Relaxed crystal structures

Rb2SnCl6 (Fm-3m), relaxed in PBE:
{"group": "Fm-3m", "cell": {"a": 10.447}, "sites": [["Rb", "8c", 0.25, 0.25, 0.25], ["Sn", "4a", 0, 0, 0], ["Cl", "24e", 0.2367, 0, 0]]}

Rb2ZrI6 (Fm-3m), relaxed in PBE:
{"group": "Fm-3m", "cell": {"a": 11.85}, "sites": [["Rb", "8c", 0.25, 0.25, 0.25], ["Zr", "4a", 0, 0, 0], ["I", "24e", 0.2429, 0, 0]]}

Rb2GeCl6 (Fm-3m), relaxed in PBE:
{"group": "Fm-3m", "cell": {"a": 10.24}, "sites": [["Rb", "8c", 0.25, 0.25, 0.25], ["Ge", "4a", 0, 0, 0], ["Cl", "24e", 0.2281, 0, 0]]}
